Relaxed point defects in Ba3V4O13 (C2/c)

Each is one defect in a periodic cell, named by the atoms that it adds and removes. Nearby atoms may have rearranged, and its site needn't be the most stable one. Unless it was free, the lattice is the bulk crystal's, which may come from another functional.

F in place of one O atom (Ba18FO77V24, atomic moments summing to 0.9 μB), loosely relaxed in r2SCAN:
120
Lattice="3.9701 0 -9.4421 -11.9928 0 -9.7776 7.9815 13.3176 0.1678" pbc="T T T"
V -2.3 8.682 -17.805
O -6.387 1.197 -17.548
O -1.05 8.179 -16.616
Ba -4.524 2.94 -16.246
O -3.668 5.658 -15.985
V 0.282 8.666 -15.521
O 0.498 12.477 -15.282
O -7.157 2.831 -15.091
O -2.169 3.029 -14.787
O 0.84 7.251 -14.849
O -2.157 11.884 -14.771
V -3.498 6.156 -14.373
O -3.858 7.939 -14.367
V -0.58 2.724 -14.313
O -0.191 9.826 -14.281
V -0.561 11.603 -14.293
O 4.18 12.376 -14.175
O -1.905 5.863 -13.9
O -4.86 1.626 -13.812
O -4.559 5.286 -13.382
O 3.464 9.733 -13.167
V -4.319 0.212 -13.118
V -4.338 9.075 -13.114
Ba -7.487 1.556 -12.716
O -0.404 3.222 -12.701
O -0.404 12.113 -12.685
Ba 0.467 5.946 -12.453
O -5.603 8.443 -12.249
O 2.355 3.993 -12.073
O 2.389 12.886 -12.105
O -3.027 0.699 -11.974
Ba -3.02 3.566 -11.973
O -3.014 9.523 -11.991
Ba -3.052 12.371 -12.035
O -8.423 3.958 -11.913
Ba 4.964 7.929 -11.797
O -0.435 8.435 -11.672
Ba -6.514 5.936 -11.482
O 7.52 12.876 -11.536
Ba 1.459 1.534 -11.31
O -5.64 3.191 -11.258
Ba 1.491 10.395 -11.312
O 2.317 7.668 -11.071
F -9.46 0.848 -10.874
V -1.721 0.207 -10.844
V -1.713 9.077 -10.835
O -1.475 5.29 -10.564
O 6.467 9.722 -10.425
O -1.177 1.624 -10.16
O -1.208 10.519 -10.171
O -4.135 5.829 -10.062
O 3.754 1.552 -9.864
O 3.811 10.291 -9.865
V -10.62 1.733 -9.685
O -5.79 0.914 -9.617
V -5.454 2.7 -9.646
V -2.55 6.151 -9.58
O -2.225 7.94 -9.595
O -5.679 9.827 -9.562
O 2.139 5.384 -9.457
V 2.49 7.166 -9.461
O 5.912 3.449 -9.363
V 5.411 10.591 -9.426
O 5.754 12.374 -9.443
V 10.53 11.624 -9.288
O -3.864 3.018 -9.183
O -3.841 12.008 -9.205
O -6.795 7.27 -9.068
O 4.084 7.469 -8.993
O 1.089 2.815 -8.881
O 1.12 11.676 -8.891
O -6.517 3.569 -8.656
O 1.424 8.029 -8.47
O 9.446 12.458 -8.291
V 1.649 4.234 -8.217
V 1.663 13.098 -8.213
O -2.378 5.66 -7.967
O 5.609 10.1 -7.815
Ba -1.531 2.919 -7.735
Ba -1.524 11.772 -7.706
O -7.595 0.44 -7.552
Ba 6.471 7.37 -7.622
O 0.4 4.882 -7.338
Ba -5.01 5.313 -7.258
O 8.401 9.339 -7.222
Ba 2.949 0.898 -7.055
O 2.973 3.76 -7.103
Ba 2.974 9.75 -7.083
O 2.951 12.621 -7.058
O -2.457 0.436 -6.995
O -2.444 9.305 -6.971
O 5.539 4.915 -6.84
Ba -0.496 7.345 -6.553
Ba 7.463 11.797 -6.438
O 0.31 1.215 -6.333
O 0.335 10.092 -6.343
V 4.285 4.254 -5.985
O -3.481 3.588 -5.859
V 4.275 13.108 -5.949
O 4.535 8.036 -5.689
O 4.833 11.692 -5.272
O 1.871 7.494 -5.182
O -4.197 0.942 -4.878
V 0.516 1.722 -4.725
O 0.196 3.496 -4.701
O 3.779 5.388 -4.74
V 3.459 7.174 -4.707
V 0.546 10.592 -4.735
O 2.119 1.398 -4.297
O 2.147 10.293 -4.302
O -0.817 6.088 -4.109
O 7.15 10.528 -3.983
O -0.532 0.858 -3.711
V -0.315 4.637 -3.444
O 3.634 7.657 -3.093
Ba 4.458 10.398 -2.858
O 0.959 5.073 -2.287
O 6.332 12.081 -1.461
V 2.346 4.608 -1.201
O 2.885 6.054 -0.543

F in place of one O atom (Ba18FO77V24, charge +1), relaxed in HSE06:
120
Lattice="3.9701 0 -9.4421 -11.9928 0 -9.7776 7.9815 13.3176 0.1678" pbc="T T T"
V -2.31 8.701 -17.799
F -6.439 1.201 -17.577
O -1.041 8.17 -16.652
Ba -4.427 2.991 -16.106
O -3.629 5.666 -15.946
V 0.284 8.646 -15.555
O 0.514 12.5 -15.301
O -7.135 2.8 -15.124
O 0.804 7.254 -14.851
O -2.125 3.03 -14.76
O -2.11 11.933 -14.831
O -0.194 9.847 -14.37
V -0.543 2.739 -14.298
V -3.469 6.158 -14.344
O -3.864 7.926 -14.32
V -0.542 11.617 -14.333
O 4.178 12.369 -14.15
O -1.894 5.883 -13.87
O -4.844 1.605 -13.778
O -4.512 5.265 -13.374
O 3.433 9.765 -13.161
V -4.324 0.193 -13.098
V -4.343 9.084 -13.102
Ba -7.475 1.542 -12.723
O -0.366 3.246 -12.705
O -0.403 12.111 -12.733
Ba 0.466 5.976 -12.432
O -5.599 8.472 -12.242
O 2.417 4.015 -12.053
Ba -3.05 12.353 -12.061
O 2.386 12.881 -12.104
O -3.035 0.652 -11.954
O -3.016 9.531 -11.993
Ba -3.012 3.535 -11.947
O -8.43 4.01 -11.896
Ba 4.963 8.003 -11.817
O -0.436 8.465 -11.7
Ba -6.457 5.975 -11.474
O 7.503 12.854 -11.511
Ba 1.408 1.527 -11.357
Ba 1.492 10.402 -11.284
O -5.664 3.203 -11.221
O 2.344 7.66 -11.038
V -1.706 9.078 -10.862
V -1.728 0.178 -10.829
O -9.558 0.916 -10.823
O -1.496 5.282 -10.58
O 6.469 9.737 -10.415
O -1.19 1.589 -10.166
O -1.205 10.495 -10.174
O -4.121 5.839 -10.055
O 3.85 1.505 -9.983
V -10.576 1.754 -9.851
O 3.837 10.281 -9.866
O -5.85 0.944 -9.569
V -5.479 2.717 -9.621
V -2.544 6.147 -9.597
O -2.201 7.924 -9.649
O 5.76 3.454 -9.495
O -5.678 9.873 -9.511
O 2.182 5.373 -9.432
V 2.548 7.15 -9.449
V 5.417 10.579 -9.414
O 5.753 12.357 -9.43
V 10.528 11.659 -9.267
O -3.896 3.004 -9.171
O -3.871 12.081 -9.154
O -6.825 7.33 -9.092
O 4.138 7.428 -9.016
O 1.145 2.802 -8.914
O 1.113 11.713 -8.858
O -6.515 3.582 -8.621
O 1.513 8 -8.433
O 9.434 12.488 -8.302
V 1.679 4.207 -8.232
V 1.592 13.137 -8.178
O -2.358 5.661 -7.997
Ba -1.531 2.908 -7.758
O 5.608 10.087 -7.816
Ba -1.521 11.65 -7.711
O -7.706 0.455 -7.582
Ba 6.474 7.378 -7.564
O 0.435 4.832 -7.363
Ba -4.976 5.334 -7.245
O 8.417 9.34 -7.193
O 3.012 3.716 -7.135
Ba 2.977 9.777 -7.057
O -2.493 0.427 -6.986
Ba 2.862 0.864 -6.987
O -2.43 9.239 -6.995
O 2.872 12.715 -7
O 5.574 4.847 -6.865
Ba -0.475 7.309 -6.589
Ba 7.439 11.783 -6.443
O 0.29 1.219 -6.299
O 0.333 10.08 -6.315
V 4.317 4.212 -6.019
O -3.468 3.579 -5.862
V 4.249 13.132 -5.937
O 4.481 8.007 -5.702
O 4.778 11.71 -5.284
O 1.86 7.433 -5.155
O -4.148 0.969 -4.849
O 3.799 5.35 -4.802
V 0.501 1.738 -4.711
O 0.18 3.513 -4.696
V 3.443 7.129 -4.716
V 0.525 10.587 -4.721
O 2.094 1.436 -4.293
O 2.095 10.259 -4.253
O -0.86 6.057 -4.15
O 7.15 10.51 -3.996
O -0.521 0.891 -3.687
V -0.316 4.66 -3.471
O 3.631 7.6 -3.113
Ba 4.453 10.393 -2.857
O 1.016 5.145 -2.358
O 6.347 12.099 -1.432
V 2.327 4.661 -1.269
O 2.886 6.016 -0.542

F in place of one O atom (Ba18FO77V24, atomic moments summing to 0.9 μB), loosely relaxed in HSE06:
120
Lattice="3.9701 0 -9.4421 -11.9928 0 -9.7776 7.9815 13.3176 0.1678" pbc="T T T"
V -2.323 8.669 -17.792
F -6.358 1.296 -17.53
O -1.047 8.159 -16.642
Ba -4.482 2.954 -16.18
O -3.647 5.651 -15.936
V 0.287 8.651 -15.558
O 0.494 12.471 -15.354
O -7.169 2.831 -15.085
O -2.134 3.014 -14.769
O 0.829 7.268 -14.847
O -2.135 11.903 -14.817
O -0.2 9.836 -14.367
V -0.552 11.611 -14.358
V -0.554 2.733 -14.3
V -3.474 6.146 -14.337
O -3.844 7.918 -14.314
O 4.171 12.374 -14.125
O -1.896 5.858 -13.872
O -4.842 1.618 -13.784
O -4.524 5.284 -13.349
V -4.33 0.215 -13.087
V -4.341 9.076 -13.102
O 3.478 9.753 -13.143
O -0.376 12.1 -12.762
Ba -7.532 1.548 -12.651
O -0.383 3.239 -12.707
Ba 0.472 5.957 -12.441
O -5.595 8.46 -12.239
O 2.416 4.006 -12.064
O 2.389 12.908 -12.077
O -3.023 0.677 -11.956
Ba -3.013 3.549 -11.954
O -3.011 9.537 -11.999
Ba -3.015 12.356 -12.048
O -8.401 4.018 -11.829
Ba 4.976 7.954 -11.799
O -0.436 8.448 -11.701
Ba -6.499 5.961 -11.464
O 7.52 12.874 -11.522
Ba 1.469 1.52 -11.32
Ba 1.495 10.419 -11.304
O -5.631 3.188 -11.205
O 2.335 7.676 -11.046
O -9.512 0.851 -10.883
V -1.703 9.075 -10.869
V -1.711 0.197 -10.839
O -1.499 5.296 -10.577
O 6.447 9.741 -10.436
O -1.177 1.598 -10.156
O -1.183 10.484 -10.181
O -4.131 5.835 -10.049
O 6.787 6.07 -9.981
V -10.616 1.698 -9.926
O 3.822 10.312 -9.857
O 3.704 1.451 -9.845
O -2.225 7.93 -9.656
V -5.448 2.708 -9.606
V -2.555 6.153 -9.595
O -5.782 0.929 -9.548
O 5.773 3.529 -9.452
O -5.708 9.82 -9.529
O 5.765 12.366 -9.45
O 2.144 5.409 -9.434
V 2.508 7.181 -9.449
V 5.41 10.593 -9.427
V 10.534 11.605 -9.279
O -3.87 3.018 -9.153
O -3.859 11.979 -9.163
O -6.825 7.279 -9.061
O 4.087 7.47 -8.989
O 1.089 2.859 -8.9
O 1.141 11.701 -8.863
O -6.498 3.565 -8.616
O 1.458 8.036 -8.456
O 9.449 12.44 -8.306
V 1.655 4.248 -8.219
V 1.637 13.117 -8.176
O -2.368 5.677 -7.992
O 5.607 10.098 -7.833
Ba -1.53 2.916 -7.74
Ba -1.52 11.718 -7.74
O -7.642 0.437 -7.558
Ba 6.459 7.35 -7.59
O 0.419 4.878 -7.341
Ba -4.993 5.312 -7.241
O 8.398 9.314 -7.2
Ba 2.933 0.897 -7.088
O 2.982 3.759 -7.121
Ba 2.972 9.776 -7.07
O -2.478 0.427 -6.993
O -2.438 9.263 -6.999
O 2.909 12.67 -7.001
O 5.553 4.876 -6.819
Ba -0.487 7.341 -6.57
Ba 7.464 11.785 -6.444
O 0.313 1.211 -6.344
O 0.33 10.102 -6.309
V 4.289 4.233 -5.992
O -3.475 3.581 -5.854
V 4.273 13.123 -5.936
O 4.49 8.015 -5.716
O 4.815 11.715 -5.271
O 1.863 7.475 -5.171
O -4.155 0.962 -4.865
O 3.767 5.379 -4.777
V 0.519 1.716 -4.749
O 0.169 3.486 -4.719
V 3.442 7.158 -4.724
V 0.542 10.599 -4.715
O 2.111 1.43 -4.333
O 2.129 10.302 -4.289
O -0.838 6.046 -4.151
O 7.134 10.482 -4.017
O -0.504 0.862 -3.73
V -0.305 4.635 -3.48
O 3.636 7.641 -3.125
Ba 4.458 10.404 -2.859
O 1.02 5.095 -2.383
O 6.356 12.049 -1.445
V 2.316 4.643 -1.214

F in place of one O atom (Ba18FO77V24, charge -1), relaxed in HSE06:
120
Lattice="3.9701 0 -9.4421 -11.9928 0 -9.7776 7.9815 13.3176 0.1678" pbc="T T T"
O -5.587 3.399 -18.774
V -2.339 8.688 -17.815
F -6.373 1.262 -17.586
O -1.046 8.172 -16.682
Ba -4.523 2.975 -16.329
O -3.657 5.694 -15.96
V 0.282 8.654 -15.585
O 0.437 12.462 -15.403
O -7.181 2.849 -15.105
O 0.819 7.267 -14.861
O -2.14 3.05 -14.828
O -2.182 11.855 -14.785
V -3.495 6.173 -14.355
O -0.205 9.833 -14.396
V -0.583 11.606 -14.375
V -0.575 2.728 -14.349
O -3.839 7.947 -14.312
O 4.152 12.326 -14.114
O -4.857 1.583 -13.854
O -1.92 5.866 -13.877
O -4.556 5.326 -13.37
V -4.329 0.213 -13.113
V -4.36 9.086 -13.093
O 3.58 9.68 -13.097
O -0.368 12.091 -12.783
Ba -7.549 1.554 -12.679
O -0.413 3.214 -12.749
Ba 0.485 5.95 -12.447
O -5.602 8.447 -12.23
O 2.308 3.969 -12.106
O 2.397 12.925 -12.072
O -3.004 0.714 -12.011
Ba -3.019 3.577 -12.017
O -3.03 9.57 -11.996
Ba -2.999 12.42 -12.01
O -8.361 3.921 -11.767
Ba 4.974 7.702 -11.709
O -0.455 8.469 -11.738
O 7.536 12.885 -11.579
Ba -6.587 5.922 -11.453
Ba 1.524 1.547 -11.304
O -5.594 3.186 -11.25
Ba 1.513 10.419 -11.338
O -9.548 0.94 -10.975
O 2.271 7.708 -11.008
V -1.698 0.206 -10.896
V -1.712 9.095 -10.886
O -1.52 5.308 -10.602
O 6.372 9.696 -10.469
O -1.143 1.581 -10.177
O -1.193 10.501 -10.19
O -4.152 5.854 -10.053
V -10.509 1.952 -10.023
O 3.781 1.744 -9.856
O 6.575 5.984 -9.945
O 3.768 10.331 -9.813
O -2.244 7.943 -9.688
O -5.785 0.95 -9.551
V -5.399 2.719 -9.65
V -2.572 6.164 -9.61
O -5.742 9.855 -9.545
V 5.377 10.588 -9.451
O 5.756 12.355 -9.537
O 2.078 5.429 -9.433
V 2.42 7.204 -9.412
V 10.517 11.639 -9.294
O -3.802 2.992 -9.238
O -3.873 12.009 -9.192
O -6.864 7.316 -9.104
O 1.092 2.863 -8.869
O 3.986 7.507 -8.914
O 1.102 11.722 -8.915
O -6.396 3.623 -8.651
O 1.359 8.041 -8.419
O 9.452 12.49 -8.317
V 1.627 4.27 -8.199
V 1.642 13.109 -8.203
O -2.378 5.697 -8.005
O 5.615 10.119 -7.853
Ba -1.526 2.901 -7.756
Ba -1.537 11.779 -7.764
Ba 6.443 7.337 -7.662
O -7.61 0.422 -7.539
O 0.377 4.887 -7.331
Ba 3.002 0.983 -7.181
Ba -4.99 5.337 -7.231
O 8.398 9.331 -7.202
O 2.967 3.842 -7.098
Ba 2.973 9.751 -7.076
O 2.935 12.609 -7.069
O -2.472 0.411 -7.029
O -2.436 9.269 -7.009
O 5.512 4.972 -6.739
Ba -0.498 7.32 -6.467
O 0.325 1.222 -6.394
Ba 7.471 11.81 -6.425
O 0.317 10.07 -6.297
V 4.27 13.101 -5.983
O -3.479 3.582 -5.889
V 4.265 4.28 -5.939
O 4.508 8.015 -5.684
O 4.83 11.717 -5.282
O 1.882 7.469 -5.15
O -4.211 0.949 -4.948
V 0.541 1.7 -4.791
O 0.164 3.453 -4.708
O 3.765 5.388 -4.676
V 3.458 7.172 -4.685
V 0.578 10.561 -4.708
O 2.142 1.404 -4.409
O 2.199 10.337 -4.373
O -0.725 6.061 -4.016
O 7.09 10.482 -4.007
O -0.48 0.814 -3.785
V -0.306 4.56 -3.406
O 3.639 7.669 -3.086
Ba 4.436 10.393 -2.864
O 0.937 4.814 -2.241
O 6.345 12.095 -1.455
V 2.35 4.374 -1.043

Te in place of one V atom (Ba18O78TeV23, charge +1), loosely relaxed in r2SCAN:
120
Lattice="3.9701 0 -9.4421 -11.9928 0 -9.7776 7.9815 13.3176 0.1678" pbc="T T T"
O -6.105 3.181 -19.126
V -2.153 8.834 -17.866
O -6.366 1.102 -17.419
O -1.054 8.062 -16.672
Ba -4.531 2.923 -16.226
O -3.656 5.63 -16.054
V 0.284 8.566 -15.585
O 0.536 12.365 -15.427
O -7.22 2.808 -15.066
O 0.867 7.176 -14.883
O -2.105 11.875 -14.912
O -2.161 3.047 -14.81
O -3.987 7.902 -14.506
V -3.517 6.141 -14.44
O -0.228 9.729 -14.368
V -0.519 11.514 -14.425
V -0.583 2.728 -14.31
O 4.123 12.349 -14.214
O -1.923 5.917 -13.942
O -4.88 1.605 -13.8
O -4.566 5.258 -13.446
V -4.368 9.04 -13.213
O 3.466 9.719 -13.16
V -4.346 0.177 -13.132
O -0.357 12.049 -12.827
Ba -7.509 1.497 -12.653
O -0.43 3.234 -12.697
Ba 0.437 5.969 -12.46
O -5.607 8.455 -12.283
Ba -3.005 12.227 -12.304
O -2.979 9.43 -12.159
O 2.37 12.854 -12.106
O -3.037 0.633 -11.995
Ba -3.056 3.547 -11.991
O 2.33 4.052 -12.038
O -8.482 3.912 -11.868
Ba 4.956 7.962 -11.767
O -0.406 8.438 -11.663
Ba -6.516 5.921 -11.519
O 7.531 12.876 -11.495
Ba 1.353 1.61 -11.28
O -5.681 3.174 -11.274
Ba 1.497 10.373 -11.298
O 2.341 7.657 -11.031
O -9.615 0.715 -10.949
V -1.743 9.059 -10.906
V -1.743 0.19 -10.836
O -1.511 5.294 -10.614
O 6.495 9.737 -10.421
O -1.244 1.632 -10.171
O -1.316 10.529 -10.243
O -4.172 5.797 -10.095
O 3.837 10.269 -9.859
O 6.918 5.823 -9.777
Te -10.769 1.38 -9.713
O 3.486 1.878 -9.675
V -5.495 2.688 -9.659
O -2.306 7.943 -9.679
O -5.788 0.895 -9.633
V -2.588 6.147 -9.626
O 2.127 5.381 -9.408
V 2.514 7.157 -9.42
V 5.432 10.582 -9.413
O 5.768 12.366 -9.409
O -3.634 12.659 -9.42
O -6.723 7.586 -9.335
O -5.23 10.117 -9.312
V 10.734 11.881 -9.296
O -3.919 3.041 -9.173
O 4.113 7.451 -8.949
O 1.129 11.651 -8.893
O 1.004 2.842 -8.817
O -6.579 3.536 -8.678
O 1.45 8.031 -8.438
O 9.579 12.645 -8.36
V 1.609 4.249 -8.167
V 1.676 13.08 -8.222
O -2.394 5.669 -8.013
Ba -1.572 2.945 -7.752
O 5.644 10.081 -7.803
Ba -1.433 11.661 -7.713
O -7.58 0.417 -7.561
Ba 6.541 7.426 -7.559
O 0.367 4.905 -7.289
Ba -5.005 5.248 -7.281
O 8.545 9.482 -7.287
Ba 3.004 9.734 -7.054
O 2.956 12.606 -7.058
O -2.479 0.463 -7.006
O 2.921 3.8 -7.02
O -2.449 9.227 -7.03
Ba 2.889 0.999 -6.821
O 5.522 4.899 -6.816
Ba -0.469 7.333 -6.524
Ba 7.446 11.834 -6.51
O 0.349 10.049 -6.336
O 0.238 1.255 -6.226
V 4.27 13.119 -5.95
V 4.27 4.265 -5.937
O -3.467 3.59 -5.837
O 4.584 8.061 -5.606
O 4.86 11.712 -5.281
O 1.917 7.503 -5.171
O -4.21 0.945 -4.871
O 3.826 5.399 -4.664
V 3.49 7.185 -4.656
V 0.541 10.579 -4.734
V 0.455 1.757 -4.62
O 0.25 3.55 -4.574
O 2.144 10.316 -4.286
O 2.047 1.348 -4.213
O 7.154 10.521 -4.052
O -0.717 6.13 -4.014
O -0.586 0.91 -3.593
V -0.292 4.674 -3.33
O 3.617 7.648 -3.029
Ba 4.455 10.41 -2.876
O 0.957 5.046 -2.089
O 6.368 12.079 -1.463
V 2.329 4.475 -1.082

Te in place of one V atom (Ba18O78TeV23, charge -1), loosely relaxed in r2SCAN:
120
Lattice="3.9701 0 -9.4421 -11.9928 0 -9.7776 7.9815 13.3176 0.1678" pbc="T T T"
O -2.894 7.252 -18.457
V -2.335 8.66 -17.775
O -6.404 1.096 -17.612
O -0.997 8.162 -16.677
Ba -4.74 3.052 -16.271
O -3.694 5.666 -15.937
V 0.347 8.607 -15.566
O 0.566 12.448 -15.23
O -7.466 2.858 -15.072
O 0.88 7.194 -14.867
O -2.173 3.043 -14.826
O -2.096 11.863 -14.841
V -0.584 2.751 -14.343
V -3.426 6.177 -14.337
O -3.752 7.963 -14.314
O -0.146 9.775 -14.34
V -0.527 11.548 -14.301
O 3.999 12.301 -14.333
O -4.979 1.591 -13.946
O -1.814 5.87 -13.949
V -4.404 0.182 -13.272
O -4.435 5.338 -13.277
V -4.281 9.124 -13.101
O 3.488 9.704 -13.125
Ba -7.542 1.541 -12.721
O -0.404 3.253 -12.733
O -0.411 12.031 -12.683
Ba 0.482 5.956 -12.413
O -3.028 0.65 -12.224
O -5.521 8.476 -12.219
O 2.368 3.937 -12.082
O 2.371 12.885 -12.149
Ba -3.016 3.525 -11.973
O -2.971 9.644 -11.989
Ba -3.026 12.477 -12.001
O -8.457 3.982 -11.853
Ba 4.983 7.946 -11.731
O -0.439 8.448 -11.679
Ba -6.5 5.964 -11.501
O 7.491 12.871 -11.489
Ba 1.439 1.45 -11.392
O -5.657 3.186 -11.288
Ba 1.482 10.418 -11.267
O 2.327 7.76 -11.051
V -1.838 0.221 -10.949
V -1.703 9.113 -10.836
O -9.388 0.808 -10.737
O -1.541 5.326 -10.619
O 6.411 9.859 -10.462
O -1.402 1.683 -10.292
O -1.148 10.506 -10.114
O 3.92 1.356 -10.043
O -4.181 5.851 -10
O 6.833 6.026 -9.917
V -10.492 1.645 -9.771
O 3.757 10.24 -9.799
V -5.529 2.736 -9.657
O -5.801 0.942 -9.611
O 2.021 5.442 -9.624
V -2.581 6.178 -9.589
O -2.291 7.966 -9.645
O -5.815 9.817 -9.571
V 2.476 7.178 -9.464
O 5.526 12.467 -9.538
V 5.349 10.661 -9.429
O 5.902 3.408 -9.328
V 10.486 11.598 -9.278
O 0.877 2.845 -9.198
O -3.963 3.092 -9.134
O -3.901 11.911 -9.1
O 4.08 7.406 -8.969
O 1.111 11.715 -8.831
O -6.637 3.604 -8.718
V 1.649 4.133 -8.461
O 1.437 8.022 -8.425
O 9.399 12.473 -8.321
V 1.655 13.151 -8.181
O -2.334 5.679 -7.986
Ba -1.534 2.944 -7.817
O 5.634 10.2 -7.822
O 3.065 3.493 -7.674
Ba -1.491 11.768 -7.693
O -7.582 0.515 -7.514
Ba 6.41 7.354 -7.469
O 0.577 4.754 -7.333
Ba -5.039 5.291 -7.291
O 8.408 9.314 -7.124
O 2.969 12.67 -7.05
O -2.42 0.475 -7.015
Ba 3.024 0.83 -7.042
O -2.358 9.229 -6.994
Ba 3.004 9.762 -7.032
O 5.32 5.019 -6.819
Ba -0.384 7.22 -6.523
O 0.38 1.282 -6.401
Ba 7.487 11.809 -6.409
O 0.358 9.938 -6.323
V 4.31 13.153 -5.964
O -3.476 3.595 -5.898
Te 3.831 4.469 -5.888
O 4.645 8.376 -5.445
O 4.861 11.742 -5.281
O 2.098 7.288 -5.062
O -4.173 0.971 -4.881
V 0.487 1.688 -4.761
V 0.516 10.553 -4.752
O 0.272 3.487 -4.635
V 3.692 7.35 -4.464
O 4.442 5.748 -4.329
O 2.134 10.377 -4.315
O 2.017 1.264 -4.196
O -0.788 6.054 -4.066
O 7.161 10.54 -4.01
O -0.652 0.794 -3.884
V -0.294 4.605 -3.402
O 3.652 7.904 -2.857
Ba 4.509 10.456 -2.876
O 0.947 5.049 -2.191
O 6.363 12.083 -1.457
V 2.322 4.597 -1.129

Te in place of one V atom (Ba18O78TeV23, atomic moments summing to 0.8 μB), loosely relaxed in r2SCAN:
120
Lattice="3.9701 0 -9.4421 -11.9928 0 -9.7776 7.9815 13.3176 0.1678" pbc="T T T"
O -2.88 7.271 -18.486
V -2.316 8.681 -17.807
O -6.406 1.148 -17.569
O -1.009 8.177 -16.682
Ba -4.576 2.983 -16.263
O -3.68 5.674 -15.966
V 0.313 8.634 -15.557
O 0.565 12.424 -15.236
O -7.376 2.81 -15.018
O 0.856 7.212 -14.879
O -2.168 3.033 -14.827
O -2.101 11.887 -14.833
V -3.458 6.174 -14.358
V -0.577 2.74 -14.343
O -3.787 7.962 -14.336
O -0.189 9.776 -14.311
V -0.536 11.555 -14.291
O 4.044 12.319 -14.296
O -4.972 1.588 -13.912
O -1.856 5.861 -13.931
O -4.498 5.324 -13.331
V -4.383 0.187 -13.234
O 3.464 9.696 -13.165
V -4.313 9.105 -13.105
O -0.399 3.249 -12.737
O -0.408 12.051 -12.676
Ba -7.536 1.491 -12.622
Ba 0.466 5.957 -12.444
O -3.014 0.679 -12.184
O -5.568 8.45 -12.247
O 2.372 3.955 -12.097
O 2.394 12.868 -12.12
Ba -3.013 3.549 -11.986
O -3.008 9.608 -11.979
Ba -3.027 12.462 -11.997
O -8.462 3.975 -11.844
Ba 4.944 7.975 -11.731
O -0.455 8.44 -11.685
Ba -6.491 5.951 -11.477
O 7.508 12.877 -11.514
Ba 1.448 1.474 -11.377
O -5.651 3.21 -11.29
Ba 1.475 10.402 -11.295
O 2.309 7.723 -11.043
V -1.8 0.227 -10.94
V -1.718 9.1 -10.837
O -9.457 0.817 -10.718
O -1.514 5.314 -10.603
O 6.45 9.817 -10.44
O -1.329 1.676 -10.272
O -1.168 10.504 -10.132
O -4.166 5.84 -10.021
O 3.854 1.417 -9.928
O 6.845 6.042 -9.933
O 3.791 10.225 -9.845
O -5.817 0.944 -9.652
V -10.528 1.679 -9.731
V -5.502 2.733 -9.67
O 2.044 5.409 -9.555
V -2.569 6.166 -9.588
O -2.271 7.954 -9.624
O -5.77 9.818 -9.608
O 5.572 12.45 -9.541
V 2.47 7.172 -9.45
V 5.375 10.647 -9.439
O 5.867 3.444 -9.329
V 10.486 11.607 -9.292
O -3.926 3.058 -9.168
O 0.954 2.84 -9.085
O -3.912 11.953 -9.099
O 4.072 7.407 -8.962
O 1.137 11.696 -8.864
O -6.59 3.604 -8.707
V 1.622 4.178 -8.366
O 1.429 8.02 -8.423
O 9.38 12.453 -8.332
V 1.67 13.137 -8.22
O -2.346 5.667 -7.983
Ba -1.56 2.917 -7.803
O 5.624 10.187 -7.825
Ba -1.492 11.784 -7.714
O -7.569 0.487 -7.542
O 3.052 3.56 -7.455
Ba 6.466 7.414 -7.543
O 0.489 4.799 -7.323
Ba -5.02 5.314 -7.28
O 8.421 9.346 -7.173
Ba 2.984 9.797 -7.078
O 2.984 12.676 -7.087
O -2.41 0.456 -7.002
Ba 3.005 0.765 -7.05
O -2.398 9.28 -6.975
O 5.48 5 -6.814
Ba -0.466 7.294 -6.535
O 0.385 1.291 -6.38
Ba 7.484 11.809 -6.405
O 0.349 9.987 -6.347
V 4.306 13.139 -5.968
O -3.474 3.588 -5.897
Te 4.031 4.401 -5.9
O 4.573 8.25 -5.544
O 4.839 11.719 -5.29
O 1.986 7.323 -5.113
O -4.172 0.961 -4.887
V 0.516 10.557 -4.761
V 0.525 1.716 -4.746
O 0.32 3.521 -4.637
V 3.574 7.317 -4.543
O 4.256 5.625 -4.359
O 2.128 10.332 -4.321
O 2.069 1.297 -4.216
O -0.788 6.074 -4.08
O 7.14 10.53 -4.006
O -0.602 0.843 -3.831
V -0.289 4.629 -3.413
O 3.61 7.866 -2.948
Ba 4.493 10.456 -2.868
O 0.946 5.084 -2.197
O 6.363 12.101 -1.467
V 2.316 4.614 -1.138
